Relaxed structures: I41/a SrMoO4(112) on C2/c YNbO4(010)

1 cell of SrMoO4(112) on 2 of YNbO4(010), with [11-1] along [100]; the film is strained by +1.7% and −2.4% in the plane and +0.4% along its normal. The learned potential PET-MAD placed the film on the substrate, for up to three pairs of terminations. DFT then relaxed up to 6 Å on each side of the interface, with the rest of the substrate held and the rest of the film rigid, and the same atoms of each slab alone.

The interface (12 Mo, 16 Nb, 112 O, 12 Sr and 16 Y atoms), relaxed in r2SCAN+rVV10:
168
Lattice="-4.6716 5.2699 0 -5.4743 -5.2699 0 0 0 56" pbc="T T F"
O -5.322 -1.086 7.414
O -7.354 1.097 7.412
O -2.281 1.097 7.412
O -4.921 4.184 7.414
Y -4.005 -2.634 8.403
Y -3.603 2.636 8.403
Nb -6.341 0.003 8.468
Nb -1.268 0.003 8.468
O -5.515 -4.006 9.295
O -7.563 -1.265 9.289
O -2.49 -1.265 9.289
O -5.114 1.264 9.295
O -4.974 -1.314 10.101
O -7.705 1.314 10.101
O -2.632 1.314 10.101
O -4.572 3.956 10.101
Nb -8.878 0.001 10.876
Nb -3.805 0.001 10.876
Y -6.54 -2.634 11.124
Y -6.139 2.635 11.124
O -5.413 -4.426 12
O -7.67 -0.844 11.998
O -2.597 -0.844 11.998
O -5.012 0.844 12
O -5.2 -1.791 12.884
O -7.483 1.791 12.884
O -2.41 1.791 12.884
O -4.798 3.478 12.884
Y -6.341 0 13.782
Y -1.268 0 13.782
Nb -4.005 -2.635 14.024
Nb -3.604 2.635 14.024
O -5.166 -3.93 14.843
O -7.918 -1.34 14.843
O -2.845 -1.34 14.843
O -4.765 1.34 14.843
O -5.381 -1.339 15.538
O -7.301 1.339 15.538
O -2.228 1.339 15.538
O -4.98 3.93 15.538
Nb -6.542 -2.635 16.358
Nb -6.141 2.635 16.358
Y -8.878 0 16.599
Y -3.805 0 16.599
O -5.348 -3.479 17.497
O -7.736 -1.791 17.497
O -2.663 -1.791 17.497
O -4.946 1.791 17.497
O -5.147 -0.844 18.347
O -7.536 0.844 18.347
O -2.463 0.844 18.347
O -4.745 4.426 18.347
Y -4.005 -2.635 19.246
Y -3.604 2.635 19.246
Nb -6.341 0 19.487
Nb -1.268 0 19.487
O -5.582 -3.975 20.307
O -7.502 -1.295 20.307
O -2.429 -1.296 20.307
O -5.181 1.296 20.307
O -4.965 -1.295 21.002
O -7.717 1.295 21.002
O -2.644 1.296 21.002
O -4.564 3.974 21.002
Nb -8.878 0 21.822
Nb -3.805 0 21.822
Y -6.542 -2.635 22.063
Y -6.141 2.635 22.063
O -5.401 -4.426 22.961
O -7.683 -0.844 22.961
O -2.61 -0.844 22.961
O -4.999 0.844 22.961
O -5.193 -1.789 23.816
O -7.478 1.797 23.819
O -4.793 3.489 23.81
O -2.392 1.787 23.854
Y -6.331 -0.003 24.716
Y -1.275 -0.001 24.718
Nb -3.998 -2.627 24.966
Nb -3.617 2.64 24.961
O -5.214 -3.916 25.749
O -4.739 1.313 25.74
O -7.887 -1.353 25.779
O -2.8 -1.34 25.773
O -7.398 1.343 26.448
O -5.276 -1.311 26.463
O -4.925 3.858 26.469
O -2.24 1.359 26.632
Nb -6.493 -2.546 27.31
Nb -6.165 2.567 27.285
Y -8.968 -0.028 27.446
Y -3.729 -0.013 27.573
O -5.335 1.332 28.323
O -5.323 -3.393 28.426
O -2.625 -1.826 28.446
O -7.391 -1.383 28.449
O -4.726 4.436 29.184
O -2.897 1.276 29.732
O -4.699 -0.784 30.352
Sr -3.177 -2.868 30.718
Sr -6.823 -2.062 30.813
O -5.417 2.156 30.763
Mo -4.218 0.884 30.86
Mo -4.922 4.69 30.921
O -5.408 -4.115 31.119
O -1.874 -0.915 31.565
O -3.537 3.909 31.709
O -6.538 0.187 32.264
O -3.616 0.997 32.523
O -3.897 -2.893 33.166
O -6.677 -2.513 33.368
O -0.269 0.092 33.815
Mo -5.346 -3.46 34.036
Sr -2.623 -0.804 34.035
Mo -6.35 0.535 33.988
Sr -3.584 3.141 34.077
O -5.961 2.258 34.188
O -5.024 -0.399 34.706
O -7.833 0.041 34.835
O -2.491 1.326 35.495
O -5.134 -3.149 35.772
O -4.486 3.461 36.406
O -2.583 -1.41 36.551
O -6.315 1.189 37.024
Sr -4.978 -1.013 37.239
Mo -2.249 1.637 37.23
Sr -8.684 0.293 37.25
Mo -5.94 2.912 37.259
O -7.345 -1.911 37.464
O -0.936 0.684 37.933
O -3.704 1.091 38.085
O -3.867 -2.844 38.718
O -5.707 3.221 38.995
O -5.862 -0.709 39.629
O -8.631 -0.31 39.774
O -2.217 2.289 40.246
Mo -3.625 -2.534 40.452
Mo -7.316 -1.258 40.481
Sr -0.88 0.086 40.462
Sr -4.586 1.393 40.472
O -3.247 -0.811 40.686
O -6.984 1.784 41.156
O -5.08 -3.079 41.307
O -4.44 3.526 41.94
O -7.084 -0.95 42.217
O -1.764 0.39 42.851
O -4.546 0.825 42.998
O -3.587 -1.849 43.51
Sr -5.953 -2.752 43.729
Mo -3.228 -0.12 43.712
Sr -6.954 1.156 43.684
Mo -4.223 3.832 43.667
O -9.345 0.28 43.911
O -2.875 2.924 44.377
O -5.68 3.268 44.502
O -5.766 -0.579 45.177
O -2.946 0.213 45.434
O -7.836 1.412 46.078
O -6.037 -3.461 46.229
Sr -1.975 -1.827 46.784
Sr -2.877 2.436 46.827
O -4.333 4.423 46.81
Mo -4.669 -4.375 46.928
Mo -5.564 -0.28 46.934
O -5.178 1.451 47.273
O -4.205 -1.192 47.553
O -7.015 -0.872 47.724
O -4.577 -3.975 48.575

The strained slab of I41/a SrMoO4(112) alone (12 Mo, 48 O and 12 Sr atoms), relaxed in r2SCAN+rVV10:
72
Lattice="-4.6716 5.2699 0 -5.4743 -5.2699 0 0 0 33.6" pbc="T T F"
O -4.997 4.367 7.09
O -2.558 1.242 7.95
O -5.362 1.585 8.114
O -4.389 -1.064 8.406
Mo -4.011 0.67 8.745
Mo -4.903 4.754 8.741
Sr -6.691 -2.056 8.827
O -5.241 -4.042 8.865
Sr -7.599 2.207 8.866
O -3.526 3.84 9.429
O -1.732 -1.045 9.595
O -6.61 0.172 10.225
O -3.805 0.974 10.501
O -3.879 -2.885 11.155
O -6.686 -2.536 11.278
O -0.22 0.107 11.737
Mo -6.331 0.511 11.946
Sr -3.608 3.148 11.928
Mo -5.339 -3.447 11.989
Sr -2.612 -0.772 11.975
O -5.97 2.239 12.153
O -5.023 -0.449 12.662
O -7.803 0.018 12.801
O -2.491 1.334 13.441
O -5.135 -3.141 13.718
O -4.487 3.468 14.352
O -2.584 -1.403 14.497
O -6.316 1.197 14.97
Sr -4.979 -1.006 15.185
Sr -8.685 0.3 15.196
Mo -2.25 1.644 15.176
Mo -5.941 2.92 15.205
O -7.345 -1.904 15.409
O -0.937 0.691 15.879
O -3.704 1.099 16.03
O -3.867 -2.836 16.663
O -5.708 3.228 16.941
O -5.863 -0.702 17.575
O -8.632 -0.303 17.72
O -2.218 2.297 18.192
Mo -3.626 -2.526 18.398
Mo -7.317 -1.251 18.427
Sr -0.881 0.094 18.408
Sr -4.587 1.4 18.418
O -3.247 -0.804 18.632
O -6.984 1.791 19.102
O -5.08 -3.072 19.253
O -4.441 3.533 19.886
O -7.084 -0.942 20.163
O -1.765 0.398 20.797
O -4.547 0.833 20.944
O -3.588 -1.841 21.456
Sr -6.955 1.163 21.629
Mo -4.224 3.84 21.613
Sr -5.953 -2.744 21.675
Mo -3.228 -0.113 21.658
O -9.345 0.287 21.857
O -2.876 2.932 22.322
O -5.681 3.276 22.448
O -5.767 -0.571 23.123
O -2.946 0.22 23.379
O -7.836 1.42 24.023
O -6.037 -3.453 24.174
Sr -1.976 -1.819 24.73
Sr -2.878 2.443 24.772
O -4.334 4.431 24.755
Mo -4.67 -4.367 24.874
Mo -5.565 -0.273 24.88
O -5.178 1.459 25.219
O -4.205 -1.184 25.499
O -7.015 -0.864 25.67
O -4.578 -3.967 26.521
